Relaxed structures: Pbcn W2C(101) on F-43m ScPtSb(110)

2 cells of W2C(101) on 3 of ScPtSb(110), with [010] along [001]; the film is strained by +4.5% and −4.1% in the plane and −0.2% along its normal. The learned potential PET-MAD placed the film on the substrate, for up to three pairs of terminations. DFT then relaxed up to 6 Å on each side of the interface, with the rest of the substrate held and the rest of the film rigid, and the same atoms of each slab alone.

The interface (28 C, 30 Pt, 30 Sb, 30 Sc and 56 W atoms), relaxed in r2SCAN+rVV10:
174
Lattice="0 6.3384 0 -13.4459 0 0 0 0 48" pbc="T T F"
Sb -11.202 6.236 7.377
Sb -6.72 6.236 7.377
Sb -2.238 6.236 7.377
Pt -13.444 1.497 7.74
Pt -8.963 1.497 7.74
Pt -4.481 1.497 7.74
Sc -11.202 3.084 7.657
Sc -6.72 3.084 7.657
Sc -2.238 3.084 7.657
Sb -8.964 3.183 9.809
Sb -4.482 3.183 9.809
Sb 0 3.183 9.809
Pt -11.208 4.739 9.806
Pt -6.726 4.739 9.806
Pt -2.244 4.739 9.806
Sc -8.963 6.318 9.79
Sc -4.481 6.318 9.79
Sc 0.001 6.318 9.79
Sb -11.205 0 12.041
Sb -6.723 0 12.041
Sb -2.241 0 12.041
Pt -8.964 1.585 12.041
Pt -4.482 1.585 12.041
Pt 0 1.585 12.041
Sc -11.205 3.169 12.041
Sc -6.723 3.169 12.041
Sc -2.241 3.169 12.041
Sc -8.964 0 14.282
Sc -4.482 0 14.282
Sc 0 0 14.282
Sb -8.964 3.169 14.282
Sb -4.482 3.169 14.282
Sb 0 3.169 14.282
Pt -11.205 4.754 14.282
Pt -6.723 4.754 14.282
Pt -2.241 4.754 14.282
Sb -11.205 0 16.523
Sb -6.723 0 16.523
Sb -2.241 0 16.523
Pt -8.964 1.585 16.523
Pt -4.482 1.585 16.523
Pt 0 1.585 16.523
Sc -11.205 3.169 16.523
Sc -6.723 3.169 16.523
Sc -2.241 3.169 16.523
Sc -8.964 0 18.764
Sc -4.482 0 18.764
Sc 0 0 18.764
Sb -8.964 3.169 18.764
Sb -4.482 3.169 18.764
Sb 0 3.169 18.764
Pt -11.205 4.754 18.764
Pt -6.723 4.754 18.764
Pt -2.241 4.754 18.764
Sb -11.205 0 21.005
Sb -6.723 0 21.005
Sb -2.241 0 21.005
Pt -8.964 1.585 21.005
Pt -4.482 1.585 21.005
Pt 0 1.585 21.005
Sc -11.205 3.169 21.005
Sc -6.723 3.169 21.005
Sc -2.241 3.169 21.005
Sc -4.486 0.001 23.222
Sb -13.429 3.184 23.222
Sb -4.481 3.201 23.193
Pt -6.738 4.734 23.21
Pt -2.23 4.779 23.223
Sc -13.409 0.01 23.287
Sb -8.98 3.148 23.251
Pt -11.201 4.757 23.297
Sc -8.997 6.32 23.26
Pt -4.46 1.613 25.369
Pt -0.033 1.636 25.411
Sc -6.734 3.097 25.412
Sc -2.26 3.256 25.408
Sb -6.737 6.296 25.423
Sb -2.226 0.055 25.489
Pt -8.988 1.527 25.472
Sc -11.153 3.138 25.523
Sb -11.269 6.3 25.705
Sb -0.065 3.655 27.31
Sb -4.346 3.293 27.61
Pt -6.663 4.654 27.569
Sc -4.677 0.194 27.657
Sb -8.857 3.043 27.771
Sc -8.843 6.287 27.796
Pt -2.345 5.062 27.885
Pt -11.12 4.599 28.055
Sc -1.6 1.353 28.302
W -6.409 2.685 29.64
C -11.62 1.106 29.663
W -12.876 2.683 29.721
W -12.982 5.832 29.721
C -5.091 1.093 29.797
C -1.577 5.866 29.819
C -8.395 5.876 29.959
W -6.442 5.891 29.951
W -10.256 2.628 30.243
W -3.636 2.525 30.286
W -3.556 6.04 30.318
W -10.322 5.995 30.368
W -1.507 1.232 31.292
W -1.413 4.4 31.342
W -8.245 1.198 31.379
W -8.169 4.339 31.449
C -0.058 2.736 31.642
C -10.188 4.288 31.638
C -3.439 4.294 31.558
C -6.795 2.721 31.654
W -5.443 4.335 31.893
W -12.191 4.373 31.913
W -12.099 1.14 31.951
W -5.384 1.171 31.982
W -10.068 2.735 33.095
W -3.299 2.781 33.092
W -3.26 5.832 33.112
W -10.001 5.833 33.178
C -8.645 1.16 33.404
C -1.925 1.167 33.354
C -12.019 5.89 33.41
C -5.279 5.873 33.403
W -7.237 2.708 33.706
W -0.521 2.732 33.669
W -7.304 5.853 33.687
W -0.6 5.858 33.661
W -11.897 1.131 34.84
W -5.174 1.131 34.84
W -11.841 4.305 34.839
W -5.118 4.305 34.839
C -10.512 2.695 35.142
C -3.789 2.695 35.142
C -7.134 4.324 35.141
C -0.412 4.324 35.141
W -9.11 1.137 35.441
W -2.387 1.137 35.441
W -9.158 4.31 35.434
W -2.435 4.31 35.434
W -7.026 2.734 36.586
W -0.303 2.734 36.586
W -6.967 5.886 36.584
W -0.244 5.886 36.584
C -8.998 5.886 36.845
C -2.275 5.886 36.845
C -12.37 1.17 36.912
C -5.647 1.17 36.912
W -10.975 2.733 37.182
W -4.252 2.733 37.182
W -11.018 5.894 37.166
W -4.295 5.894 37.166
W -8.879 1.095 38.334
W -2.156 1.095 38.334
W -8.824 4.391 38.376
W -2.101 4.391 38.376
C -7.504 2.715 38.594
C -0.781 2.715 38.594
C -10.837 4.326 38.658
C -4.114 4.326 38.658
W -12.834 4.305 38.922
W -6.111 4.305 38.922
W -12.784 1.187 38.991
W -6.061 1.187 38.991
W -10.635 2.558 39.873
W -3.912 2.558 39.873
W -10.757 6.04 39.942
W -4.034 6.04 39.942
W -7.962 5.8 40.424
W -1.239 5.8 40.424
C -12.714 5.866 40.393
C -5.991 5.866 40.393
W -8.077 2.69 40.498
W -1.354 2.69 40.498
C -9.335 1.059 40.654
C -2.612 1.059 40.654

The strained slab of Pbcn W2C(101) alone (28 C and 56 W atoms), relaxed in r2SCAN+rVV10:
84
Lattice="0 6.3384 0 -13.4459 0 0 0 0 25.6" pbc="T T F"
C -11.666 1.088 7.183
C -4.943 1.088 7.184
W -12.932 2.681 7.46
W -6.209 2.681 7.46
W -13.063 5.881 7.536
C -8.318 5.896 7.544
W -6.34 5.881 7.536
C -1.595 5.896 7.544
W -10.265 6.071 7.98
W -3.542 6.071 7.98
W -10.374 2.554 8.088
W -3.651 2.554 8.088
W -8.215 1.231 8.97
W -1.492 1.231 8.97
W -8.183 4.37 9.013
W -1.46 4.37 9.013
C -10.187 4.35 9.272
C -3.464 4.35 9.272
C -6.779 2.755 9.356
C -0.056 2.755 9.356
W -12.119 1.118 9.583
W -5.396 1.117 9.582
W -12.191 4.424 9.554
W -5.468 4.424 9.554
W -10.043 2.766 10.766
W -3.32 2.766 10.766
W -10.002 5.892 10.785
W -3.279 5.892 10.785
C -8.65 1.19 11.027
C -1.927 1.19 11.027
C -12.024 5.905 11.078
C -5.301 5.905 11.078
W -7.251 2.746 11.35
W -0.528 2.746 11.35
W -7.329 5.893 11.369
W -0.606 5.892 11.369
W -11.91 1.157 12.503
W -5.187 1.157 12.503
W -11.854 4.331 12.502
W -5.131 4.331 12.502
C -10.525 2.721 12.805
C -3.802 2.721 12.805
C -7.147 4.35 12.804
C -0.424 4.35 12.804
W -9.123 1.163 13.104
W -2.4 1.163 13.104
W -9.171 4.336 13.098
W -2.448 4.336 13.098
W -7.039 2.76 14.249
W -0.316 2.76 14.249
W -6.98 5.912 14.248
W -0.257 5.912 14.248
C -9.011 5.912 14.508
C -2.288 5.912 14.508
C -12.383 1.196 14.575
C -5.66 1.196 14.575
W -10.988 2.759 14.846
W -4.265 2.759 14.846
W -11.03 5.92 14.829
W -4.307 5.92 14.829
W -8.892 1.12 15.997
W -2.169 1.12 15.997
W -8.837 4.417 16.039
W -2.114 4.417 16.039
C -7.517 2.741 16.257
C -0.794 2.741 16.257
C -10.85 4.352 16.322
C -4.127 4.352 16.322
W -12.846 4.33 16.585
W -6.123 4.33 16.585
W -12.797 1.213 16.654
W -6.074 1.213 16.654
W -10.647 2.584 17.536
W -3.924 2.584 17.536
W -10.77 6.066 17.605
W -4.047 6.066 17.605
W -7.975 5.825 18.087
W -1.252 5.825 18.087
C -12.726 5.892 18.056
C -6.004 5.892 18.056
W -8.09 2.716 18.161
W -1.367 2.716 18.161
C -9.348 1.085 18.317
C -2.625 1.085 18.317

The interface (28 C, 30 Pt, 30 Sb, 30 Sc and 56 W atoms), relaxed in r2SCAN+rVV10:
174
Lattice="0 6.3384 0 -13.4459 0 0 0 0 48" pbc="T T F"
Sb -11.202 6.236 7.218
Sb -6.72 6.236 7.218
Sb -2.238 6.236 7.218
Sc -11.202 3.084 7.498
Sc -6.72 3.084 7.498
Sc -2.238 3.084 7.498
Pt -13.444 1.497 7.581
Pt -8.963 1.497 7.581
Pt -4.481 1.497 7.581
Sb -8.964 3.183 9.65
Sb -4.482 3.183 9.65
Sb 0 3.183 9.65
Pt -11.208 4.739 9.647
Pt -6.726 4.739 9.647
Pt -2.244 4.739 9.647
Sc -8.963 6.318 9.631
Sc -4.481 6.318 9.631
Sc 0.001 6.318 9.631
Sb -11.205 0 11.882
Sb -6.723 0 11.882
Sb -2.241 0 11.882
Pt -8.964 1.585 11.882
Pt -4.482 1.585 11.882
Pt 0 1.585 11.882
Sc -11.205 3.169 11.882
Sc -6.723 3.169 11.882
Sc -2.241 3.169 11.882
Sc -8.964 0 14.123
Sc -4.482 0 14.123
Sc 0 0 14.123
Sb -8.964 3.169 14.123
Sb -4.482 3.169 14.123
Sb 0 3.169 14.123
Pt -11.205 4.754 14.123
Pt -6.723 4.754 14.123
Pt -2.241 4.754 14.123
Sb -11.205 0 16.364
Sb -6.723 0 16.364
Sb -2.241 0 16.364
Pt -8.964 1.585 16.364
Pt -4.482 1.585 16.364
Pt 0 1.585 16.364
Sc -11.205 3.169 16.364
Sc -6.723 3.169 16.364
Sc -2.241 3.169 16.364
Sc -8.964 0 18.605
Sc -4.482 0 18.605
Sc 0 0 18.605
Sb -8.964 3.169 18.605
Sb -4.482 3.169 18.605
Sb 0 3.169 18.605
Pt -11.205 4.754 18.605
Pt -6.723 4.754 18.605
Pt -2.241 4.754 18.605
Sb -11.205 0 20.846
Sb -6.723 0 20.846
Sb -2.241 0 20.846
Pt -8.964 1.585 20.846
Pt -4.482 1.585 20.846
Pt 0 1.585 20.846
Sc -11.205 3.169 20.846
Sc -6.723 3.169 20.846
Sc -2.241 3.169 20.846
Pt -11.198 4.699 23.037
Sc -8.935 6.32 23.047
Sc -0.016 6.313 23.042
Sc -4.483 0.014 23.117
Sb -8.953 3.17 23.087
Sb -4.477 3.17 23.099
Sb -0.004 3.175 23.08
Pt -6.707 4.75 23.087
Pt -2.252 4.752 23.102
Sb -11.186 0.054 25.126
Pt -13.443 1.563 25.215
Pt -8.954 1.577 25.248
Sb -6.715 0.004 25.344
Sb -2.243 0.019 25.348
Sc -6.708 3.178 25.35
Pt -4.46 1.627 25.354
Sc -2.248 3.198 25.38
Sc -11.179 3.222 25.471
Sc -13.085 5.873 27.222
Sc -9.345 5.813 27.294
Sb -0.116 2.925 27.54
Pt -6.735 4.866 27.551
Pt -2.262 4.956 27.628
Sb -8.783 2.816 27.651
Sb -4.436 3.319 27.728
Sc -4.444 0.253 27.764
Pt -11.102 3.893 28.488
W -7.751 0.718 29.149
W -1.226 0.788 29.069
W -5.753 2.102 29.948
W -12.513 2.01 29.988
C -4.446 0.524 30.073
C -11.061 0.6 30.066
C -7.767 5.211 30.124
W -5.76 5.203 30.122
C -1.019 5.287 30.075
W -12.43 5.379 30.148
W -9.708 2.104 30.422
W -2.962 1.962 30.526
W -9.748 5.375 30.587
W -3.003 5.379 30.56
W -0.798 3.853 31.641
W -7.566 0.525 31.74
W -0.89 0.541 31.747
W -7.528 3.795 31.698
C -2.833 3.701 31.839
C -9.572 3.704 31.876
C -6.189 2.144 31.98
C -12.928 2.151 31.969
W -4.795 0.536 32.234
W -4.842 3.76 32.236
W -11.473 0.602 32.271
W -11.583 3.758 32.258
W -9.448 2.167 33.382
W -2.705 2.21 33.386
W -9.391 5.247 33.419
W -2.664 5.21 33.429
C -8.062 0.572 33.745
C -1.365 0.568 33.743
C -11.407 5.301 33.703
C -4.681 5.287 33.707
W -13.389 2.133 34
W -6.656 2.135 34.01
W -13.432 5.286 33.983
W -6.708 5.261 33.978
W -11.302 0.543 35.149
W -4.579 0.543 35.149
W -11.246 3.717 35.147
W -4.523 3.717 35.147
C -13.262 3.736 35.45
C -6.54 3.736 35.45
C -9.917 2.107 35.451
C -3.194 2.107 35.451
W -8.515 0.549 35.749
W -1.792 0.549 35.749
W -8.563 3.722 35.743
W -1.84 3.722 35.743
W -13.159 2.135 36.881
W -6.436 2.135 36.881
W -13.096 5.277 36.895
W -6.373 5.277 36.895
C -11.781 0.577 37.21
C -5.058 0.577 37.21
C -8.397 5.309 37.189
C -1.674 5.309 37.189
W -10.393 2.17 37.484
W -3.67 2.17 37.484
W -10.417 5.316 37.47
W -3.694 5.316 37.47
W -8.236 0.598 38.676
W -1.513 0.598 38.676
W -8.2 3.767 38.69
W -1.477 3.767 38.69
C -10.243 3.723 38.937
C -3.52 3.723 38.937
C -6.902 2.152 39.037
C -0.179 2.152 39.037
W -12.275 3.696 39.182
W -5.552 3.696 39.182
W -12.18 0.648 39.256
W -5.457 0.648 39.256
W -10.009 1.942 40.142
W -3.286 1.942 40.142
W -10.223 5.358 40.232
W -3.5 5.358 40.232
W -7.412 5.394 40.622
W -0.689 5.394 40.622
C -12.153 5.239 40.684
C -5.43 5.239 40.684
C -8.845 0.464 40.846
C -2.122 0.464 40.846

The strained slab of Pbcn W2C(101) alone (28 C and 56 W atoms), relaxed in r2SCAN+rVV10:
84
Lattice="0 6.3384 0 -13.4459 0 0 0 0 25.6" pbc="T T F"
W -7.851 0.774 6.961
W -1.129 0.774 6.961
C -10.991 0.484 7.599
C -4.268 0.484 7.599
W -12.435 1.924 7.803
W -5.711 1.924 7.803
C -7.757 5.253 7.828
C -1.035 5.252 7.828
W -12.416 5.334 7.943
W -5.693 5.334 7.943
W -9.7 1.918 8.457
W -2.977 1.918 8.457
W -9.724 5.391 8.461
W -3.001 5.391 8.461
W -7.537 3.78 9.377
W -0.814 3.78 9.377
W -7.573 0.542 9.493
W -0.85 0.542 9.493
C -9.557 3.672 9.725
C -2.834 3.672 9.725
C -12.892 2.143 9.759
C -6.169 2.143 9.759
W -11.587 3.805 9.976
W -4.864 3.805 9.976
W -11.507 0.522 10.066
W -4.784 0.522 10.066
W -9.428 2.132 11.207
W -2.705 2.132 11.207
W -9.387 5.231 11.219
W -2.664 5.231 11.219
C -8.053 0.547 11.541
C -1.33 0.547 11.541
C -11.409 5.258 11.51
C -4.686 5.258 11.51
W -13.384 2.14 11.785
W -6.661 2.14 11.785
W -13.44 5.235 11.793
W -6.717 5.235 11.793
W -11.293 0.51 12.953
W -4.571 0.51 12.953
W -11.238 3.684 12.951
W -4.514 3.684 12.951
C -9.909 2.074 13.255
C -3.186 2.074 13.255
C -13.254 3.703 13.254
C -6.531 3.703 13.254
W -8.554 3.689 13.547
W -1.832 3.689 13.547
W -8.507 0.517 13.553
W -1.784 0.517 13.553
W -13.151 2.102 14.685
W -6.428 2.102 14.685
W -13.088 5.244 14.699
W -6.365 5.244 14.699
C -11.772 0.544 15.014
C -5.049 0.544 15.014
C -8.389 5.277 14.993
C -1.666 5.277 14.993
W -10.385 2.137 15.288
W -3.662 2.137 15.288
W -10.408 5.284 15.274
W -3.685 5.284 15.274
W -8.227 0.565 16.48
W -1.504 0.565 16.48
W -8.192 3.735 16.494
W -1.469 3.735 16.494
C -10.234 3.69 16.741
C -3.511 3.69 16.741
C -6.893 2.119 16.841
C -0.17 2.119 16.841
W -12.266 3.663 16.986
W -5.543 3.663 16.986
W -12.171 0.615 17.06
W -5.448 0.615 17.06
W -10 1.909 17.945
W -3.277 1.909 17.945
W -10.214 5.325 18.036
W -3.491 5.325 18.036
W -7.404 5.361 18.426
W -0.681 5.361 18.426
C -12.144 5.207 18.488
C -5.421 5.207 18.488
C -8.837 0.431 18.649
C -2.114 0.431 18.649

The interface (28 C, 30 Pt, 30 Sb, 30 Sc and 56 W atoms), relaxed in r2SCAN+rVV10:
174
Lattice="0 6.3384 0 -13.4459 0 0 0 0 48" pbc="T T F"
Sb -11.202 6.236 7.091
Sb -6.72 6.236 7.091
Sb -2.238 6.236 7.091
Sc -11.202 3.084 7.37
Sc -6.72 3.084 7.37
Sc -2.238 3.084 7.37
Pt -13.444 1.497 7.453
Pt -8.963 1.497 7.453
Pt -4.481 1.497 7.453
Sb -8.964 3.183 9.523
Sb -4.482 3.183 9.523
Sb 0 3.183 9.523
Pt -11.208 4.739 9.52
Pt -6.726 4.739 9.52
Pt -2.244 4.739 9.52
Sc -8.963 6.318 9.503
Sc -4.481 6.318 9.503
Sc 0.001 6.318 9.503
Sb -11.205 0 11.755
Sb -6.723 0 11.755
Sb -2.241 0 11.755
Pt -8.964 1.585 11.755
Pt -4.482 1.585 11.755
Pt 0 1.585 11.755
Sc -11.205 3.169 11.755
Sc -6.723 3.169 11.755
Sc -2.241 3.169 11.755
Sc -8.964 0 13.996
Sc -4.482 0 13.996
Sc 0 0 13.996
Sb -8.964 3.169 13.996
Sb -4.482 3.169 13.996
Sb 0 3.169 13.996
Pt -11.205 4.754 13.996
Pt -6.723 4.754 13.996
Pt -2.241 4.754 13.996
Sb -11.205 0 16.237
Sb -6.723 0 16.237
Sb -2.241 0 16.237
Pt -8.964 1.585 16.237
Pt -4.482 1.585 16.237
Pt 0 1.585 16.237
Sc -11.205 3.169 16.237
Sc -6.723 3.169 16.237
Sc -2.241 3.169 16.237
Sc -8.964 0 18.478
Sc -4.482 0 18.478
Sc 0 0 18.478
Sb -8.964 3.169 18.478
Sb -4.482 3.169 18.478
Sb 0 3.169 18.478
Pt -11.205 4.754 18.478
Pt -6.723 4.754 18.478
Pt -2.241 4.754 18.478
Sb -11.205 0 20.719
Sb -6.723 0 20.719
Sb -2.241 0 20.719
Pt -8.964 1.585 20.719
Pt -4.482 1.585 20.719
Pt 0 1.585 20.719
Sc -11.205 3.169 20.719
Sc -6.723 3.169 20.719
Sc -2.241 3.169 20.719
Sb -4.474 3.167 22.942
Pt -6.716 4.733 22.947
Pt -2.225 4.76 22.93
Sc -4.472 6.322 22.935
Sc -13.437 0.004 22.974
Sb -13.433 3.168 22.966
Sb -8.956 3.163 22.957
Pt -11.201 4.749 22.971
Sc -8.956 6.319 22.957
Pt -8.925 1.533 25.134
Pt -4.479 1.576 25.135
Sb -2.231 0.039 25.169
Pt -13.42 1.575 25.208
Sc -11.174 3.106 25.224
Sc -6.694 3.133 25.232
Sc -2.226 3.204 25.155
Sb -11.219 6.287 25.235
Sb -6.661 6.285 25.185
Pt -11.239 4.524 27.327
Sc -8.94 6.14 27.269
Sb -4.298 3.169 27.356
Pt -6.585 4.681 27.441
Pt -2.195 4.926 27.373
Sb -0.184 3.187 27.523
Sc -4.534 6.334 27.463
Sc -13.256 0.093 27.593
Sb -8.94 2.935 27.574
C -2.407 0.038 29.033
C -12.486 1.419 29.424
W -10.508 1.437 29.426
C -5.766 1.488 29.415
C -9.137 6.232 29.396
W -3.783 1.549 29.595
W -7.713 1.473 29.839
W -7.767 4.839 29.804
W -1.129 4.767 29.833
W -1.015 1.488 29.876
W -12.439 6.079 30.843
W -5.701 6.125 30.845
W -12.32 3.048 30.896
W -5.624 3.089 30.958
C -7.675 3.12 31.11
C -10.98 4.635 31.106
C -4.26 4.657 31.099
C -0.901 3.098 31.186
W -9.682 3.036 31.435
W -2.835 6.135 31.379
W -2.922 3.109 31.506
W -9.625 6.19 31.46
W -7.452 1.527 32.618
W -0.736 1.495 32.641
W -7.51 4.616 32.621
W -0.756 4.615 32.653
C -9.479 1.495 32.904
C -2.756 1.483 32.908
C -12.816 6.223 32.878
C -6.102 6.24 32.881
W -11.502 1.554 33.168
W -4.771 1.571 33.167
W -11.433 4.663 33.222
W -4.712 4.693 33.222
W -2.639 6.242 34.337
W -9.297 3.035 34.384
W -2.579 3.045 34.391
W -9.356 6.239 34.354
C -11.316 3.054 34.655
C -4.593 3.054 34.655
C -7.971 4.683 34.656
C -1.248 4.683 34.656
W -13.339 3.068 34.949
W -6.616 3.068 34.949
W -13.291 6.241 34.955
W -6.568 6.241 34.955
W -11.155 1.496 36.107
W -4.432 1.496 36.107
W -11.213 4.637 36.106
W -4.49 4.637 36.106
C -13.182 1.493 36.382
C -6.459 1.493 36.382
C -9.81 6.211 36.364
C -3.087 6.211 36.364
W -8.478 1.51 36.69
W -1.755 1.51 36.69
W -8.434 4.639 36.714
W -1.711 4.639 36.714
W -13.076 6.234 37.82
W -6.353 6.234 37.82
W -13.027 2.991 37.902
W -6.304 2.991 37.902
C -11.692 4.623 38.134
C -4.969 4.623 38.134
C -8.33 3.101 38.218
C -1.607 3.101 38.218
W -10.303 6.244 38.397
W -3.58 6.244 38.397
W -10.344 2.973 38.481
W -3.621 2.973 38.481
W -8.162 1.36 39.443
W -1.439 1.36 39.443
W -8.219 4.845 39.521
W -1.496 4.845 39.521
W -12.168 1.504 39.99
C -10.121 1.544 40.041
W -5.445 1.504 39.99
C -3.398 1.544 40.041
W -12.105 4.78 40.101
W -5.382 4.78 40.101
C -6.791 6.25 40.082
C -0.068 6.25 40.082
W -10.048 6.058 40.956
W -3.325 6.058 40.956

The strained slab of Pbcn W2C(101) alone (28 C and 56 W atoms), relaxed in r2SCAN+rVV10:
84
Lattice="0 6.3384 0 -13.4459 0 0 0 0 25.6" pbc="T T F"
C -9.043 6.302 6.891
C -2.321 6.302 6.891
W -10.432 1.409 7.189
W -3.709 1.409 7.189
C -12.42 1.511 7.155
C -5.697 1.511 7.155
W -7.653 1.417 7.573
W -0.93 1.417 7.573
W -7.838 4.867 7.649
W -1.115 4.867 7.649
W -12.321 3.077 8.607
W -5.598 3.077 8.607
W -12.401 6.121 8.574
W -5.678 6.121 8.573
C -7.635 3.062 8.824
C -0.912 3.062 8.824
C -10.965 4.641 8.796
C -4.242 4.641 8.796
W -9.648 3.036 9.104
W -2.925 3.035 9.104
W -9.61 6.202 9.076
W -2.887 6.202 9.076
W -7.437 1.514 10.327
W -0.714 1.514 10.327
W -7.454 4.577 10.329
W -0.731 4.577 10.329
C -9.46 1.485 10.598
C -2.737 1.485 10.598
C -12.809 6.213 10.586
C -6.086 6.213 10.586
W -11.475 1.529 10.886
W -4.752 1.529 10.886
W -11.407 4.657 10.918
W -4.684 4.657 10.918
W -9.342 6.214 12.038
W -2.619 6.214 12.038
W -9.277 3.034 12.082
W -2.554 3.034 12.082
C -11.293 3.038 12.35
C -4.57 3.038 12.35
C -7.948 4.666 12.352
C -1.225 4.666 12.352
W -13.316 3.051 12.644
W -6.594 3.051 12.644
W -13.269 6.224 12.65
W -6.546 6.224 12.65
W -11.132 1.479 13.802
W -4.41 1.479 13.802
W -11.191 4.62 13.801
W -4.468 4.62 13.801
C -13.159 1.476 14.077
C -6.436 1.476 14.077
C -9.787 6.194 14.059
C -3.064 6.194 14.059
W -8.456 1.493 14.385
W -1.733 1.493 14.385
W -8.411 4.622 14.409
W -1.688 4.622 14.409
W -13.053 6.217 15.515
W -6.33 6.217 15.515
W -13.004 2.974 15.598
W -6.281 2.974 15.598
C -11.669 4.606 15.829
C -4.946 4.606 15.829
C -8.307 3.084 15.914
C -1.584 3.084 15.914
W -10.28 6.227 16.092
W -3.557 6.227 16.092
W -10.321 2.956 16.177
W -3.598 2.956 16.177
W -8.139 1.343 17.138
W -1.416 1.343 17.138
W -8.196 4.828 17.216
W -1.473 4.828 17.216
W -12.145 1.487 17.686
C -10.098 1.527 17.737
W -5.422 1.487 17.686
C -3.376 1.527 17.737
W -12.082 4.763 17.796
W -5.359 4.763 17.796
C -6.769 6.233 17.777
C -0.046 6.233 17.777
W -10.025 6.041 18.651
W -3.302 6.041 18.651
